Relaxed structures: amorphous SiO2/HfO2 with an oxide layer of 75% Cs and 25% Y

Each slab has the added oxide between SiO2 below and HfO2 above. Learned potentials melted, quenched and relaxed it. DFT then relaxed only its middle, for up to 12 steps.

A slab (Cs6Hf24O102Si24Y2), relaxed in r2SCAN:
158
Lattice="10.5 0 0 0 10.5 0 0 0 30" pbc="T T F"
O 8.595 2.858 5.131
O 0.786 3.398 5.308
O 10.207 0.818 5.396
O 5.875 2.416 5.453
O 2.65 5.409 5.47
O 3.262 2.797 5.606
Si 10.053 2.413 5.734
O 3.583 8.041 5.68
O 1.741 9.798 5.672
O 4.184 0.282 5.892
Si 7.246 3.088 6.033
Si 2.167 3.931 6.011
Si 4.482 1.883 6.137
O 9.866 8.601 6.09
O 5.073 6.066 6.244
Si 0.245 10.005 6.206
O 7.181 4.684 6.315
Si 3.532 6.531 6.284
O 7.477 7.368 6.281
Si 3.209 9.513 6.267
Si 6.567 6.095 6.818
Si 8.673 8.107 7.114
O 10.048 2.59 7.344
O 7.49 2.323 7.442
O 2.063 4.099 7.645
O 4.572 2.184 7.726
O 2.935 6.519 7.804
O 0.291 10.341 7.796
O 3.147 9.309 7.87
O 8.343 9.506 7.909
Si 8.811 2.454 8.364
O 6.499 6.269 8.439
O 8.938 7.068 8.383
Si 2.335 5.307 8.716
Si 9.527 10.202 8.806
O 8.807 3.783 9.248
O 4.879 0.067 9.282
O 9.046 1.161 9.295
Si 4.915 1.697 9.251
Si 7.667 6.824 9.415
Si 3.68 9.505 9.358
O 0.968 5.728 9.496
O 3.407 4.976 9.896
O 6.23 2.194 10.028
O 4.248 8.175 10.124
O 7.313 8.218 10.126
O 9.973 9.374 10.09
O 3.628 2.151 10.176
O 2.428 9.998 10.283
O 7.851 5.745 10.607
Si 8.521 4.268 10.747
O 7.086 0.162 11.149
Si 0.517 5.802 11.056
O 9.974 4.619 11.449
Si 3.332 5.147 11.5
O 10.454 7.243 11.475
Si 7.216 9.116 11.482
O 7.727 3.214 11.635
Si 10.079 8.804 11.579
Si 6.777 1.735 11.683
Si 4.463 7.971 11.729
Si 3.754 2.16 11.788
Si 2.3 10.037 11.896
O 1.84 5.588 11.96
O 4.313 6.351 12.03
O 5.919 8.46 12.245
O 5.202 1.745 12.312
O 3.545 3.726 12.26
O 8.632 8.891 12.315
O 0.764 9.655 12.341
O 2.65 1.069 12.391
O 3.304 8.873 12.467
O 7.414 1.477 13.231
Cs 10.236 2.217 14.001
Cs 6.852 4.975 14.329
Cs 2.875 5.406 14.945
Hf 6.532 1.097 14.983
O 5.44 9.992 15.159
O 5.551 2.565 15.686
O 8.198 0.908 16.033
O 6.871 7.705 16.646
O 3.582 7.989 16.649
O 5.33 5.255 16.681
Cs 9.736 8.294 16.672
O 9.889 3.292 16.752
Hf 5.368 8.952 16.834
O 2.588 3.163 16.928
Cs 2.435 0.346 17.116
O 1.232 6.014 17.206
Hf 8.857 1.927 17.61
Y 4.622 3.382 17.575
Hf 6.305 6.281 17.986
Y 1.08 3.972 18.125
Hf 2.638 6.977 18.115
O 5.854 10.399 18.103
O 10.418 0.888 18.299
O 7.029 2.732 18.348
O 5.162 7.793 18.741
O 1.414 8.433 18.696
O 8.02 5.692 18.756
O 3.045 5.098 18.914
O 4.37 1.805 19.319
O 5.605 4.794 19.347
O 9.423 3.181 19.604
O 8.271 0.737 19.653
Hf 6.305 1.099 19.674
Hf 7.594 4.013 19.807
O 1.431 2.243 20.144
Hf 10.146 1.291 20.248
Cs 8.534 8.169 20.349
O 3.209 7.207 20.397
Hf 4.148 5.276 20.643
Hf 4.799 8.556 20.638
Hf 1.596 8.513 20.654
O 3.249 9.927 20.688
Hf 3.183 1.668 20.893
O 6.48 2.917 21.034
O 0.524 10.198 21.125
O 5.989 10.162 21.064
O 3.439 3.54 21.222
O 5.706 6.784 21.174
O 0.661 6.925 21.185
O 4.585 1.516 22.771
O 9.835 1.521 22.765
O 4.581 5.019 22.768
O 9.829 5.021 22.766
O 4.583 8.519 22.771
O 9.832 8.513 22.768
O 1.86 1.514 22.967
O 7.112 1.516 22.957
O 1.858 5.016 22.971
O 7.108 5.016 22.959
O 1.86 8.509 22.969
O 7.11 8.516 22.959
Hf 5.994 3.265 23.249
Hf 5.994 6.765 23.248
Hf 0.746 3.265 23.252
Hf 0.744 6.762 23.258
Hf 0.747 10.263 23.252
Hf 5.994 10.266 23.253
Hf 8.581 1.516 24.348
Hf 8.578 5.015 24.349
Hf 3.331 1.513 24.356
Hf 3.332 5.013 24.357
Hf 3.332 8.512 24.358
Hf 8.579 8.514 24.35
O 4.625 3.264 24.722
O 9.873 3.267 24.721
O 4.628 6.765 24.725
O 9.873 6.764 24.73
O 4.625 10.267 24.728
O 9.873 10.268 24.718
O 2.183 3.264 24.783
O 7.431 3.265 24.775
O 2.185 6.762 24.789
O 7.432 6.766 24.774
O 2.183 10.261 24.781
O 7.433 10.266 24.776

A slab (Cs6Hf24O102Si24Y2), relaxed in r2SCAN:
158
Lattice="10.5 0 0 0 10.5 0 0 0 30" pbc="T T F"
O 2.804 2.815 5.191
O 8.186 3.61 5.172
O 5.684 2.677 5.339
O 4.209 0.537 5.402
O 9.304 6.249 5.429
O 0.268 4.088 5.512
O 7.726 0.898 5.556
O 0.856 7.983 5.614
Si 4.201 2.12 5.764
Si 7.235 2.443 5.847
Si 9.264 4.665 5.846
O 6.186 9.282 5.835
O 3.549 8.567 5.922
O 8.827 8.846 5.855
Si 1.425 3.113 6.083
Si 9.853 7.605 6.165
Si 4.667 9.713 6.223
Si 7.643 9.903 6.248
O 0.707 1.694 6.477
Si 2.077 8.446 6.597
O 1.689 9.894 7.202
O 4.124 2.274 7.37
O 8.797 4.752 7.4
O 7.365 2.613 7.469
O 1.978 3.761 7.468
Si 0.971 0.713 7.76
O 2.145 7.383 7.83
O 10.065 7.369 7.791
O 4.688 10.034 7.811
O 7.71 10.076 7.859
Si 2.926 2.761 8.337
Si 7.881 3.848 8.387
O 10.11 0.345 8.522
O 1.993 1.491 8.767
Si 0.854 7.152 8.795
O 6.628 4.429 9.228
Si 8.405 0.248 9.288
Si 5.473 9.908 9.285
O 9.119 3.674 9.362
O 3.585 3.364 9.646
O 0.934 5.666 9.573
O 6.631 0.479 9.722
O 6.121 8.42 9.681
O 0.755 8.191 10.02
O 4.138 9.896 10.32
O 8.807 9.557 10.35
O 8.851 1.532 10.479
Si 8.993 3.095 10.828
Si 6.563 4.717 10.833
Si 0.949 5.024 11.087
O 6.863 6.272 11.071
Si 3.755 3.609 11.224
Si 6.337 7.787 11.16
O 10.392 3.795 11.448
O 5.09 4.479 11.444
Cs 1.169 0.954 11.453
O 7.699 3.788 11.555
O 2.386 4.428 11.602
Si 0.853 7.936 11.608
Si 3.836 9.139 11.729
O 4.889 7.917 11.928
Si 8.695 9.426 11.947
O 3.919 2.239 12.047
O 0.687 6.359 12.023
O 2.327 8.505 11.987
O 7.418 8.459 12.181
O 10.17 8.744 12.384
O 8.556 0.224 12.89
O 3.891 10.247 12.887
Si 4.438 1.264 13.304
O 6.051 1.115 13.358
Si 7.515 0.829 14.071
O 3.675 1.631 14.622
O 8.118 2.16 14.698
Cs 0.833 0.094 15.15
O 7.418 10.119 15.153
Cs 0.498 6.352 15.285
Cs 4.565 9.638 15.986
Cs 7.455 6.382 16.067
Cs 2.888 3.659 16.253
O 9.633 8.496 16.651
Y 8.156 2.763 16.829
O 9.862 4.309 16.896
O 9.592 0.963 17.043
Hf 8.223 9.862 17.041
O 6.205 4.097 17.179
O 6.763 1.003 17.675
O 6.724 8.614 17.821
O 1.374 6.081 18.456
O 1.442 9.995 18.552
O 4.013 2.728 18.731
O 1.252 2.752 18.663
O 4.107 6.34 18.653
Y 0.155 8.043 18.733
Hf 5.274 4.515 18.84
Hf 10.495 4.547 18.776
O 9.266 6.258 18.829
O 9.167 2.742 18.902
O 4.419 9.821 18.95
O 9.2 9.835 18.923
Hf 0.13 1.046 18.986
Hf 5.407 1.223 19.174
Hf 5.43 7.875 19.244
O 6.514 5.996 19.427
O 6.348 3.125 19.807
Hf 2.663 6.219 20.23
Hf 2.641 2.812 20.34
O 1.72 8.039 20.326
Hf 2.765 9.819 20.278
Hf 8.174 6.4 20.449
O 6.878 0.785 20.476
O 1.593 1.03 20.547
Hf 8.084 2.609 20.524
O 1.478 4.535 20.494
O 6.876 8.161 20.599
Hf 8.106 9.718 20.551
O 4.053 4.552 20.749
O 9.053 4.511 20.824
O 9.432 1.006 20.87
O 4.109 1.095 20.858
O 4.157 7.987 20.851
O 9.421 8.027 20.877
O 2.949 2.772 22.534
O 8.2 2.78 22.537
O 2.955 6.278 22.533
O 8.203 6.276 22.538
O 2.953 9.783 22.537
O 8.204 9.776 22.538
O 0.228 2.777 22.733
O 5.478 2.775 22.731
O 0.231 6.276 22.727
O 5.481 6.278 22.734
O 0.23 9.776 22.735
O 5.482 9.777 22.728
Hf 4.363 1.025 23.021
Hf 9.616 1.026 23.021
Hf 4.367 4.526 23.017
Hf 9.614 4.526 23.021
Hf 4.368 8.028 23.019
Hf 9.616 8.025 23.021
Hf 1.701 2.775 24.12
Hf 6.949 2.775 24.121
Hf 1.702 6.275 24.116
Hf 6.953 6.276 24.124
Hf 1.702 9.776 24.122
Hf 6.951 9.776 24.121
O 0.553 1.027 24.549
O 2.995 1.028 24.497
O 5.802 1.026 24.547
O 8.243 1.029 24.492
O 0.555 4.529 24.546
O 2.996 4.525 24.487
O 5.804 4.526 24.546
O 8.246 4.528 24.496
O 0.555 8.023 24.547
O 2.996 8.028 24.488
O 5.805 8.03 24.549
O 8.246 8.026 24.494

A slab (Cs6Hf24O102Si24Y2), relaxed in r2SCAN:
158
Lattice="10.5 0 0 0 10.5 0 0 0 30" pbc="T T F"
O 7.322 1.73 5.184
O 6.641 9.567 5.263
O 9.236 10.458 5.292
O 7.495 7.1 5.449
O 0.609 8.67 5.408
O 7.77 4.581 5.501
Si 7.697 0.242 5.736
O 1.306 0.767 5.652
O 10.034 6.24 5.715
O 2.22 6.694 5.909
O 4.83 7.526 5.851
Si 0.179 10.134 5.947
Si 6.352 8.117 5.995
O 3.028 2.708 6.122
Si 7.357 3.101 6.09
Si 8.454 5.959 6.092
O 4.219 4.967 6.212
Si 0.727 7.261 6.209
Si 3.73 6.478 6.476
O 5.844 3.1 6.707
Si 1.938 1.7 6.824
Si 4.263 3.494 6.878
O 8.655 2.882 7.019
O 7.672 0.173 7.37
O 0.671 2.4 7.625
O 6.643 8.289 7.578
O 0.143 10.117 7.577
O 8.443 6.073 7.725
O 0.541 7.594 7.81
O 2.887 0.908 7.911
O 3.634 6.554 8.073
Si 9.725 2.888 8.206
Si 7.491 9.409 8.379
O 3.903 3.24 8.471
Si 0.024 8.908 8.658
O 10.012 4.357 8.841
O 8.902 8.733 8.884
O 9.197 1.688 9.194
Si 3.341 1.828 9.201
Si 9.055 5.612 9.172
O 3.991 8.792 9.457
Si 3.608 7.217 9.556
O 7.109 10.338 9.667
O 6.91 2.579 9.864
O 0.835 9.433 9.901
Si 7.853 1.261 10.017
O 7.756 5.167 10.029
O 4.323 0.868 10.051
O 2.094 2.146 10.23
O 9.963 6.582 10.174
O 2.116 6.916 10.193
O 4.677 6.597 10.595
Si 4.297 9.848 10.708
Si 7.047 3.911 10.783
Si 0.812 6.728 11.12
O 5.596 4.295 11.257
O 10.241 2.748 11.397
Si 1.324 9.554 11.428
O 8.27 1.083 11.584
Si 1.18 2.054 11.567
O 2.902 9.61 11.599
O 5.443 9.571 11.721
O 3.212 4.815 11.783
Si 4.674 5.5 11.8
O 0.85 0.49 12.029
O 0.7 8.14 12.039
O 7.93 3.592 12.102
O 0.821 5.496 12.183
Cs 7.922 8.773 12.299
Si 8.982 2.352 12.386
O 1.82 2.929 12.788
Si 2.046 4.566 12.854
O 5.07 5.994 13.256
O 9.282 2.163 13.899
Cs 8.719 5.631 13.968
Cs 4.4 8.762 14.195
O 2.34 4.985 14.356
O 6.979 8.387 15.241
Y 4.486 4.942 15.258
Cs 7.056 1.364 15.621
O 6.633 4.631 15.593
Cs 1.02 2.33 15.832
Cs 1.506 7.358 16.176
O 4.007 3.155 16.446
O 4.234 6.325 16.819
Hf 7.499 8.218 17.006
O 8.658 6.539 17.136
O 8.742 3.339 17.196
Hf 7.519 4.793 17.265
O 8.774 9.655 17.266
Hf 4.279 3.034 18.339
O 6.025 7.987 18.45
O 5.68 1.597 18.505
O 5.923 4.543 18.519
O 3.024 8.081 18.59
O 0.559 4.959 18.736
O 0.393 8.256 18.735
Hf 4.284 6.644 18.772
O 0.046 1.101 18.885
O 2.695 2.168 19.136
O 3.394 4.763 19.113
Hf 9.804 6.547 19.092
Hf 9.562 9.836 19.121
Y 9.649 3.127 19.159
O 8.361 5.141 19.413
O 8.511 7.963 19.746
O 7.792 10.339 19.892
Hf 6.42 1.275 20.279
O 7.84 2.784 20.304
Hf 1.895 8.364 20.276
Hf 1.563 1.133 20.353
Hf 6.706 4.536 20.418
Hf 1.811 4.931 20.366
Hf 6.675 8.452 20.351
O 2.762 10.097 20.442
O 5.787 6.516 20.672
O 2.91 6.627 20.651
O 0.635 3.096 20.845
O 5.335 3.062 20.833
O 0.318 6.469 20.833
O 0.228 9.919 20.855
O 5.502 9.999 20.877
O 1.495 1.27 22.502
O 6.744 1.27 22.491
O 1.494 4.768 22.498
O 6.742 4.773 22.491
O 1.496 8.274 22.497
O 6.743 8.269 22.489
O 4.216 1.274 22.684
O 9.469 1.271 22.692
O 4.213 4.771 22.683
O 9.468 4.772 22.691
O 4.217 8.271 22.691
O 9.466 8.274 22.686
Hf 0.085 3.022 22.983
Hf 5.333 3.023 22.971
Hf 0.081 6.524 22.977
Hf 5.33 6.52 22.973
Hf 0.085 10.021 22.982
Hf 5.333 10.023 22.971
Hf 2.751 1.27 24.083
Hf 7.997 1.269 24.077
Hf 2.747 4.769 24.081
Hf 7.994 4.771 24.078
Hf 2.747 8.271 24.082
Hf 7.994 8.27 24.076
O 6.7 3.024 24.445
O 1.449 6.525 24.449
O 6.696 6.522 24.448
O 6.701 10.022 24.445
O 1.452 3.022 24.459
O 3.896 3.021 24.5
O 9.141 3.021 24.504
O 3.891 6.517 24.502
O 9.139 6.524 24.501
O 1.455 10.02 24.457
O 3.897 10.024 24.5
O 9.143 10.019 24.504

A slab (Cs6Hf24O102Si24Y2), relaxed in r2SCAN:
158
Lattice="10.5 0 0 0 10.5 0 0 0 30" pbc="T T F"
O 2.17 0.05 5.194
O 4.675 0.869 5.219
O 9.89 1.242 5.153
O 7.197 1.579 5.396
O 4.207 8.718 5.556
O 5.341 3.475 5.674
Si 0.76 0.581 5.847
Si 3.661 10.243 5.824
Si 5.706 1.906 5.939
O 4.379 6.017 5.933
O 2.787 3.875 6.036
Si 8.631 1.666 6.146
Si 4.265 4.461 6.388
Si 4.683 7.5 6.546
O 0.191 9.733 6.553
O 8.65 3.185 6.736
O 0.354 4.46 6.704
O 1.183 1.843 6.772
O 6.298 7.531 6.808
Si 1.56 3.396 6.983
O 8.454 5.859 7.111
Si 9.352 4.511 7.339
O 8.646 0.603 7.389
O 3.704 10.429 7.449
O 5.608 1.663 7.556
Si 7.62 7.162 7.695
O 8.622 8.437 7.692
Si 9.533 9.768 7.696
O 3.813 7.754 7.902
O 4.452 4.374 8.012
Si 4.726 0.668 8.479
O 2.054 3.38 8.528
O 9.582 4.357 8.935
Si 3.192 4.383 9.075
O 10.303 9.822 9.144
O 5.738 10.026 9.099
O 2.528 5.888 9.185
O 7.369 6.865 9.277
Si 3.582 7.105 9.329
O 4.012 1.36 9.724
O 4.924 6.389 9.866
O 9.027 1.957 9.976
Si 8.967 3.559 10.196
O 3.307 8.316 10.328
O 1.94 0.441 10.434
O 7.391 3.913 10.54
O 3.661 4.009 10.528
Si 6.287 6.942 10.468
Si 0.63 10.037 10.533
Si 6.107 9.953 10.675
O 7.621 10.427 10.922
O 6.176 8.392 11.138
Si 3.444 0.707 11.234
Si 8.761 0.979 11.254
O 1.016 8.598 11.261
O 5.08 0.249 11.59
O 10.099 0.173 11.617
O 9.78 3.875 11.586
O 6.636 6.037 11.765
Si 2.583 8.492 11.774
Si 6.736 4.422 11.944
Si 3.756 3.59 12.055
O 3.284 2.051 12.212
O 5.359 3.736 12.4
Cs 9.671 6.809 12.414
O 3.001 9.915 12.396
O 8.378 1.86 12.556
O 2.966 7.237 12.701
Si 9.107 3.281 13.01
O 2.897 4.557 13.011
O 7.772 4.268 13.185
Si 2.639 6.004 13.821
O 9.965 3.23 14.283
O 1.163 6.241 14.306
Cs 6.103 7.677 14.393
O 3.795 6.077 14.958
Cs 1.783 2.106 15.081
Cs 6.287 2.241 15.153
Cs 2.59 8.956 15.787
Cs 9.673 5.271 16.296
O 7.659 7.729 16.913
O 0.446 0.134 17.003
O 7.182 0.345 17.032
Y 3.756 5.297 17.035
O 5.707 4.161 17.121
Y 8.873 9.573 17.072
O 2.075 3.975 17.305
O 2.443 6.943 17.729
O 7.855 5.566 18.728
Hf 6.87 7.451 18.738
O 7.728 2.347 18.79
O 10.396 2.253 18.84
O 5.184 6.088 18.767
O 10.373 8.958 18.834
O 5.369 9.141 18.807
Hf 0.983 0.405 18.9
Hf 6.614 0.537 18.938
O 5.201 2.117 18.854
Hf 6.55 3.971 18.886
O 7.865 9.314 18.944
O 0.294 5.666 19.042
Hf 1.28 3.751 19.084
Hf 1.367 7.527 19.239
O 2.441 9.501 19.299
O 2.362 1.835 19.476
O 2.991 4.273 20.027
Hf 4.048 2.343 20.394
Hf 9.07 2.275 20.425
Hf 9.215 5.644 20.409
O 8.084 7.384 20.444
Hf 4.144 9.081 20.362
Hf 4.219 5.822 20.507
O 2.871 7.304 20.544
Hf 9.148 9.175 20.513
O 7.939 0.543 20.608
O 8.065 3.995 20.696
O 0.043 0.359 20.783
O 4.968 0.448 20.828
O 5.376 4.001 20.793
O 0.116 3.889 20.921
O 0.069 7.492 20.961
O 5.404 7.505 20.951
O 4.171 2.204 22.563
O 9.422 2.198 22.559
O 4.164 5.713 22.567
O 9.416 5.708 22.56
O 4.162 9.211 22.564
O 9.412 9.209 22.558
O 1.449 2.206 22.751
O 6.699 2.206 22.751
O 1.442 5.708 22.758
O 6.691 5.709 22.761
O 1.44 9.209 22.758
O 6.69 9.207 22.759
Hf 0.328 0.458 23.043
Hf 5.577 0.458 23.046
Hf 0.333 3.953 23.042
Hf 5.582 3.955 23.048
Hf 0.327 7.459 23.044
Hf 5.575 7.459 23.052
Hf 2.915 2.206 24.145
Hf 8.166 2.203 24.142
Hf 2.913 5.708 24.149
Hf 8.165 5.706 24.145
Hf 2.911 9.209 24.148
Hf 8.163 9.207 24.144
O 4.206 0.458 24.521
O 9.456 0.453 24.517
O 4.209 3.957 24.517
O 9.46 3.952 24.51
O 4.204 7.463 24.524
O 9.456 7.458 24.515
O 1.763 0.461 24.573
O 7.016 0.459 24.572
O 1.769 3.955 24.571
O 7.021 3.954 24.572
O 1.763 7.458 24.571
O 7.016 7.457 24.575

A slab (Cs6Hf24O102Si24Y2), relaxed in r2SCAN:
158
Lattice="10.5 0 0 0 10.5 0 0 0 30" pbc="T T F"
O 8.114 7.74 5.248
O 2.688 8.373 5.151
O 5.634 8.903 5.19
O 8.917 5.226 5.483
O 0.233 7.231 5.472
O 9.83 2.774 5.695
O 2.514 5.866 5.821
O 7.098 3.295 5.899
Si 9.237 6.753 5.911
Si 4.132 8.754 5.853
O 1.936 1.716 5.971
Si 1.753 7.309 5.998
Si 7.04 8.724 5.995
O 4.945 4.82 6.141
O 4.581 2.198 6.16
Si 8.638 3.799 6.196
O 7.721 10.191 6.214
Si 0.407 1.832 6.522
O 3.812 10.216 6.46
O 10.269 0.332 6.567
Si 5.612 3.394 6.564
Si 3.354 1.25 6.672
Si 3.883 5.871 6.716
O 4.424 7.41 6.741
Si 8.854 0.055 7.326
O 9.16 6.843 7.534
O 6.888 8.104 7.516
O 1.863 7.658 7.618
O 8.757 3.938 7.823
O 0.353 2.418 8.061
O 3.043 1.366 8.24
O 8.46 1.379 8.176
O 5.71 3.415 8.169
O 3.432 5.638 8.271
Si 8.254 7.881 8.388
O 9.001 9.326 8.371
Si 9.342 2.672 8.654
Si 2.546 6.866 8.896
O 1.266 6.185 9.673
Si 3.29 1.564 9.836
Si 5.441 3.657 9.762
O 7.913 7.461 9.869
O 3.385 7.642 9.995
O 3.963 3.043 10.072
O 9.418 3.034 10.194
O 5.574 5.243 10.234
O 4.309 0.481 10.486
O 1.857 1.436 10.57
O 6.502 2.93 10.776
O 5.918 8.986 10.808
Si 0.667 6.457 11.144
O 10.412 7.872 11.203
Si 7.316 8.26 11.151
Si 3.277 7.504 11.618
Si 4.79 9.896 11.604
Si 9.772 3.592 11.652
O 10.34 5.143 11.665
Si 5.778 5.853 11.736
O 8.402 9.248 11.816
O 3.44 9.024 12.045
Si 1.29 1.274 12.095
O 1.957 6.702 12.131
O 6.961 6.938 12.057
O 0.311 10.445 12.138
O 4.429 6.567 12.24
Si 9.991 9.017 12.329
O 0.328 2.61 12.364
Si 6.798 3.222 12.381
O 8.408 3.594 12.514
O 6.068 4.656 12.757
O 5.369 10.309 13.001
O 2.46 1.424 13.167
O 6.283 2.214 13.442
O 10.01 8.472 13.805
Y 4.38 1.286 14.278
Cs 2.345 4.481 14.357
Cs 8.543 6.039 14.449
Cs 7.771 10.474 14.501
O 3.409 0.035 15.69
Cs 0.481 0.879 15.829
O 4.408 2.72 16.037
Cs 5.088 7.934 16.378
O 8.045 2.021 16.453
O 0.564 4.609 16.72
O 5.833 0.181 16.815
Cs 0.665 7.763 16.759
Y 8.961 3.744 17.334
Hf 3.901 0.689 17.439
O 6.745 4.874 17.48
Hf 5.029 3.814 17.571
O 3.632 5.277 17.812
Hf 7.318 0.922 17.989
O 8.904 10.124 18.023
O 1.972 10.349 17.964
O 0.208 2.52 18.25
O 3.084 2.669 18.368
Hf 1.494 4.094 18.393
O 8.956 5.936 18.497
O 5.437 1.97 18.669
O 4.163 9.607 18.776
O 8.17 2.598 18.948
O 1.588 6.061 19.197
Hf 7.09 5.683 19.447
O 6.806 9.72 19.48
O 5.48 7.068 19.564
O 5.286 4.423 19.686
O 0.265 8.29 19.748
Hf 3.615 5.989 19.809
Hf 1.846 9.749 19.768
Hf 9.016 9.512 19.918
Hf 9.785 2.25 20.066
Hf 4.137 2.576 20.143
O 0.164 4.204 20.051
Hf 10.134 6.213 20.104
O 0.286 0.429 20.159
Hf 5.207 8.961 20.223
O 8.29 7.552 20.506
O 3.112 7.911 20.548
O 3.122 0.822 20.58
O 2.928 4.189 20.557
O 8.121 4.596 20.644
O 8.345 0.798 20.662
O 4.3 2.539 22.204
O 9.551 2.531 22.207
O 4.306 6.031 22.204
O 9.555 6.034 22.204
O 4.305 9.529 22.207
O 9.554 9.531 22.206
O 1.775 2.532 22.402
O 7.025 2.533 22.401
O 1.781 6.034 22.396
O 7.03 6.034 22.403
O 1.778 9.533 22.402
O 7.028 9.532 22.398
Hf 2.891 0.783 22.691
Hf 8.142 0.783 22.69
Hf 2.894 4.284 22.688
Hf 8.142 4.283 22.69
Hf 2.897 7.784 22.69
Hf 8.147 7.783 22.691
Hf 0.305 2.531 23.79
Hf 5.554 2.533 23.788
Hf 0.312 6.032 23.786
Hf 5.559 6.032 23.79
Hf 0.309 9.53 23.79
Hf 5.562 9.531 23.788
O 1.455 0.781 24.217
O 4.265 0.788 24.159
O 6.705 0.781 24.213
O 9.514 0.783 24.163
O 1.455 4.283 24.211
O 4.262 4.286 24.165
O 6.704 4.281 24.215
O 9.515 4.286 24.161
O 1.462 7.781 24.213
O 4.27 7.782 24.164
O 6.711 7.784 24.216
O 9.521 7.784 24.164

A slab (Cs6Hf24O102Si24Y2), relaxed in r2SCAN:
158
Lattice="10.5 0 0 0 10.5 0 0 0 30" pbc="T T F"
O 8.064 9.692 5.142
O 6.904 7.275 5.383
O 8.141 2.042 5.583
O 1.143 9.414 5.647
O 1.685 6.778 5.653
O 9.667 7.594 5.658
O 4.306 6.373 5.78
Si 8.178 8.204 5.847
O 1.596 1.596 5.961
O 2.412 4.269 6.021
Si 8.206 0.493 6.137
Si 0.683 7.931 6.181
O 10.346 3.455 6.336
Si 2.838 5.842 6.307
Si 5.647 7.048 6.436
Si 0.858 0.258 6.529
Si 1.409 3.101 6.594
O 9.749 0.4 6.651
Si 8.802 3.103 6.66
O 8.108 4.556 6.835
O 6.993 0.261 7.232
O 5.395 8.51 7.165
O 7.948 8.412 7.468
O 6.148 6.028 7.584
Cs 4.67 2.17 7.692
O 0.767 7.976 7.811
O 2.857 6.079 7.901
Si 6.639 9.309 7.9
O 8.52 2.298 8.057
O 1.36 10.481 8.052
O 1.627 2.932 8.181
Si 7.375 5.182 8.152
Si 0.899 9.18 8.902
O 8.379 6.076 9.034
O 6.852 3.969 9.086
O 9.825 9.499 9.293
Si 7.785 2.695 9.46
Si 3.023 5.771 9.535
O 6.947 9.416 9.47
O 3.282 4.112 9.589
Si 2.063 3.104 9.789
O 4.561 6.147 10.079
O 6.659 1.829 10.219
O 1.829 9.036 10.181
Si 8.478 9.393 10.193
O 1.783 6.234 10.314
O 8.92 3.109 10.458
O 2.666 1.822 10.621
Si 8.348 6.391 10.636
O 0.871 3.626 10.704
O 8.595 7.944 10.955
O 6.926 5.977 11.241
O 8.472 0.048 11.271
Si 9.95 3.955 11.332
Si 5.375 5.522 11.335
O 9.523 5.517 11.323
O 5.399 3.892 11.462
Si 6.073 2.431 11.659
Si 1.926 8.996 11.814
O 4.905 1.394 12.042
Si 3.265 1.296 12.078
O 2.966 10.205 12.187
O 2.676 7.703 12.403
O 0.522 9.191 12.558
O 4.779 6.074 12.724
O 7.235 2.522 12.77
O 9.836 3.451 12.851
Y 9.095 9.975 13.164
O 2.84 1.816 13.537
Si 3.747 7.111 13.466
Si 8.568 2.805 13.726
O 4.692 8.448 13.82
Cs 0.359 6.467 13.88
O 7.422 8.882 13.975
O 9.114 1.345 14.19
O 3.062 6.404 14.688
Si 6.06 8.568 14.723
O 8.246 3.767 14.931
Y 3.556 0.124 14.962
Cs 5.002 4.544 15.557
Cs 1.001 2.783 15.687
O 5.55 9.801 15.74
O 6.148 7.39 15.843
O 2.099 9.529 15.992
Cs 7.181 1.547 16.431
O 3.771 1.45 16.694
Cs 8.61 5.771 16.959
Hf 5.934 8.587 17.492
O 7.922 8.771 17.547
Hf 2.094 8.899 17.81
O 3.902 7.885 17.935
O 0.487 7.68 18.226
Hf 4.145 1.438 18.619
O 5.114 3.214 18.602
O 0.509 10.253 18.579
O 5.71 10.49 18.584
O 0.265 3.397 18.681
O 6.105 6.98 18.784
O 8.498 0.574 18.918
Hf 9.304 9.046 18.924
O 2.996 10.283 19.006
O 7.838 3.88 19.102
Hf 9.152 2.388 19.445
O 8.998 7.021 19.689
O 2.451 5.507 19.821
Hf 4.053 7.021 19.791
O 2.539 2.047 19.906
O 2.403 8.111 20.092
Hf 6.22 3.524 20.191
Hf 1.462 3.76 20.206
Hf 0.7 6.957 20.179
Hf 1.474 0.189 20.27
Hf 6.808 0.3 20.302
Hf 7.143 7.167 20.446
O 7.781 9.052 20.428
O 5.215 1.658 20.712
O 5.422 5.396 20.735
O 0.088 1.758 20.772
O 7.703 2.023 20.806
O 0.024 5.134 20.832
O 5.215 8.401 20.776
O 0.039 8.907 20.766
O 1.223 0.004 22.407
O 6.472 0.01 22.414
O 1.223 3.511 22.407
O 6.479 3.507 22.416
O 1.227 7.006 22.407
O 6.478 7.001 22.412
O 3.947 0.009 22.609
O 9.193 0.007 22.599
O 3.948 3.507 22.601
O 9.199 3.511 22.612
O 3.951 7.007 22.609
O 9.2 7.01 22.604
Hf 5.063 1.759 22.898
Hf 10.309 1.757 22.887
Hf 5.065 5.256 22.895
Hf 10.314 5.261 22.893
Hf 5.061 8.758 22.895
Hf 10.313 8.76 22.889
Hf 2.472 0.007 23.994
Hf 7.726 0.006 23.996
Hf 2.475 3.506 23.991
Hf 7.727 3.508 24.002
Hf 2.475 7.006 23.995
Hf 7.728 7.007 23.997
O 1.176 1.757 24.36
O 3.617 1.761 24.419
O 6.429 1.761 24.375
O 8.871 1.752 24.415
O 1.177 5.262 24.37
O 3.62 5.253 24.414
O 6.43 5.257 24.373
O 8.873 5.262 24.42
O 1.18 8.759 24.364
O 3.621 8.756 24.42
O 6.432 8.756 24.366
O 8.874 8.759 24.417
